Relaxed structures: Fm-3m KBr(110) on Fm-3m PbTe(110)

1 cell of KBr(110) on 1 of PbTe(110), with [1-10] along [1-10]; the film is strained by −0.6% and −0.6% in the plane and +0.5% along its normal. The learned potential PET-MAD placed the film on the substrate, for up to three pairs of terminations. DFT then relaxed up to 6 Å on each side of the interface, with the rest of the substrate held and the rest of the film rigid, and the same atoms of each slab alone.

The interface (8 Br, 8 K, 10 Pb and 10 Te atoms), relaxed in r2SCAN+rVV10:
36
Lattice="4.6017 0 0 0 6.5078 0 0 0 53.76" pbc="T T F"
Te 2.298 6.439 7.134
Pb 2.299 3.416 7.311
Pb 0 6.506 9.242
Te 4.599 3.228 9.364
Te 2.301 0 11.775
Pb 2.301 3.254 11.775
Pb 0 0 14.076
Te 0 3.254 14.076
Te 2.301 0 16.377
Pb 2.301 3.254 16.377
Pb 0 0 18.678
Te 0 3.254 18.678
Te 2.301 0 20.979
Pb 2.301 3.254 20.979
Pb 0 0 23.28
Te 0 3.254 23.28
Pb 2.301 3.251 25.686
Te 2.301 6.495 25.671
Pb 0 0.03 27.815
Te 0 3.233 27.86
Br 2.304 0.021 30.297
K 2.302 3.276 30.427
K 0.006 0.028 32.655
Br 0.002 3.281 32.727
Br 2.305 0.031 35.009
K 2.305 3.285 35.009
K 0.004 0.031 37.336
Br 0.004 3.285 37.336
Br 2.305 0.031 39.663
K 2.305 3.285 39.663
K 0.004 0.031 41.989
Br 0.004 3.285 41.989
Br 2.303 0.033 44.324
K 2.311 3.285 44.359
K 4.599 0.025 46.547
Br 0.016 3.281 46.609

The strained slab of Fm-3m KBr(110) alone (8 Br and 8 K atoms), relaxed in r2SCAN+rVV10:
16
Lattice="4.6017 0 0 0 6.5078 0 0 0 30.24" pbc="T T F"
Br 2.319 0.032 7.012
K 2.306 3.284 7.072
K 0.012 0.035 9.26
Br 0.006 3.29 9.295
Br 2.31 0.037 11.629
K 2.31 3.291 11.629
K 0.009 0.037 13.956
Br 0.009 3.291 13.956
Br 2.31 0.037 16.282
K 2.31 3.291 16.282
K 0.009 0.037 18.609
Br 0.009 3.291 18.609
Br 2.307 0.039 20.944
K 2.316 3.291 20.979
K 0.003 0.031 23.166
Br 0.021 3.287 23.228
